Relaxed structures from a DFT study of the aqueous equilibrium [Si(OH)4] + C7H6O3 ⇌ [Si(C7H5O3)(OH)3] + H2O; ligand, in any protonation state: salicylate

They can include metastable forms and fragments. Learned potentials proposed many of the starting structures.

A dissolved species (7 C, 8 H, 6 O and 1 Si atoms, singlet), relaxed in B3LYP-D4 in a continuum of water:
22
pbc="F F F"
Si -2.201 0.066 2.235
O 1.859 2.063 -0.689
C 1.635 0.809 -1.127
C 2.429 0.32 -2.176
C 2.228 -0.969 -2.658
C 1.237 -1.801 -2.11
C 0.448 -1.327 -1.072
C 0.63 -0.023 -0.564
C -0.197 0.491 0.527
O -0.081 1.628 0.999
O -1.117 -0.346 1.011
H 3.197 0.97 -2.599
H 2.854 -1.335 -3.477
H 1.088 -2.811 -2.497
H -0.326 -1.957 -0.633
O -3.139 1.29 1.722
O -3.111 -1.241 2.513
O -1.408 0.318 3.627
H 1.219 2.251 0.04
H -2.729 2.105 1.393
H -3.741 -1.55 1.845
H -0.774 1.049 3.688

A dissolved species (7 C, 6 H, 5 O and 1 Si atoms, singlet), relaxed in B3LYP-D4 in a continuum of water:
19
pbc="F F F"
Si -0.34 -1.741 -1.566
O -1.152 -0.618 -0.686
C -0.591 0.279 0.176
C -1.453 1.113 0.893
C -0.929 2.048 1.782
C 0.457 2.162 1.967
C 1.313 1.334 1.252
C 0.809 0.379 0.347
C 1.768 -0.476 -0.387
O 1.245 -1.407 -1.221
O 2.977 -0.394 -0.286
H -2.529 1.013 0.738
H -1.61 2.696 2.339
H 0.861 2.896 2.666
H 2.393 1.408 1.381
O -0.582 -3.259 -1.075
O -0.715 -1.473 -3.112
H -1.315 -3.793 -1.422
H -0.607 -2.165 -3.784

A dissolved species (7 C, 8 H, 6 O and 1 Si atoms, singlet), relaxed in B3LYP-D4 in a continuum of water:
22
pbc="F F F"
Si 1.093 -0.668 -1.59
O 1.034 0.059 -0.091
C -0.048 0.319 0.686
C 0.192 0.84 1.964
C -0.877 1.128 2.809
C -2.198 0.9 2.394
C -2.435 0.387 1.125
C -1.37 0.089 0.252
C -1.658 -0.442 -1.099
O -0.617 -0.723 -1.868
O -2.797 -0.618 -1.52
H 1.224 1.012 2.274
H -0.678 1.533 3.805
H -3.032 1.125 3.061
H -3.455 0.205 0.781
O 3.101 -0.57 -1.31
O 1.262 -2.3 -1.622
O 1.458 0.252 -2.904
H 3.533 0.201 -1.717
H 3.406 -0.6 -0.386
H 2.162 -2.655 -1.601
H 0.7 0.526 -3.443

A dissolved species (7 C, 8 H, 6 O and 1 Si atoms, singlet), relaxed in B3LYP-D4 in a continuum of water:
22
pbc="F F F"
Si -2.309 1.877 0.812
O 2.27 0.535 -1.776
C 1.856 -0.541 -1.079
C 2.623 -1.715 -1.152
C 2.229 -2.848 -0.449
C 1.066 -2.842 0.341
C 0.303 -1.686 0.42
C 0.68 -0.522 -0.283
C -0.117 0.703 -0.211
O -1.2 0.645 0.57
O 0.168 1.74 -0.819
H 3.525 -1.714 -1.767
H 2.836 -3.755 -0.515
H 0.766 -3.738 0.888
H -0.602 -1.662 1.027
O -3.142 1.94 -0.579
O -1.569 3.255 1.254
O -3.29 1.41 2.014
H 1.621 1.264 -1.622
H -3.853 2.588 -0.696
H -0.868 3.609 0.683
H -2.994 1.459 2.936

A dissolved species with 12 outer waters (7 C, 32 H, 18 O and 1 Si atoms, singlet), relaxed in B3LYP-D4 in a continuum of water:
58
pbc="F F F"
Si -0.781 1.329 -0.819
O 4.615 1.47 -1.564
C 4.122 0.433 -2.267
C 5.023 -0.375 -2.978
C 4.556 -1.457 -3.717
C 3.184 -1.758 -3.769
C 2.286 -0.963 -3.073
C 2.733 0.14 -2.313
C 1.79 0.977 -1.569
O 2.148 1.926 -0.854
O 0.51 0.662 -1.697
H 6.088 -0.136 -2.934
H 5.271 -2.078 -4.263
H 2.828 -2.61 -4.352
H 1.219 -1.18 -3.102
O -0.985 2.873 -1.243
O -2.024 0.411 -1.308
O -0.496 1.086 0.755
H 3.856 1.924 -1.124
H -0.571 3.593 -0.683
H -2.55 -0.061 -0.586
H -0.123 1.807 1.352
O -2.173 -3.33 0.725
H -2.655 -4.15 0.543
H -1.397 -3.311 0.099
O -1.015 1.831 4.391
H -1.581 1.167 3.932
H -1.636 2.456 4.795
O -3.278 -0.822 0.626
H -4.259 -0.85 0.51
H -2.968 -1.762 0.627
O 0.926 -1.294 1.179
H 0.494 -0.422 1.06
H 0.387 -1.718 1.888
O 0.002 -2.989 -0.828
H -0.383 -2.505 -1.594
H 0.385 -2.307 -0.226
O 0.481 2.87 2.385
H 0.005 2.566 3.199
H 1.408 2.533 2.423
O 0.04 4.701 0.383
H 0.905 5.031 0.096
H 0.226 4.15 1.181
O -0.852 -2.43 3.024
H -1.4 -1.636 3.212
H -1.352 -2.886 2.311
O 2.952 1.785 1.932
H 2.773 1.769 0.972
H 3.733 2.352 2.029
O -2.532 -0.165 3.207
H -2.838 -0.298 2.274
H -3.307 -0.355 3.757
O -1.305 -1.718 -2.948
H -2.103 -2.223 -3.161
H -1.626 -0.937 -2.442
O -6.006 -0.764 0.328
H -6.283 -0.883 -0.594
H -6.466 -1.468 0.812
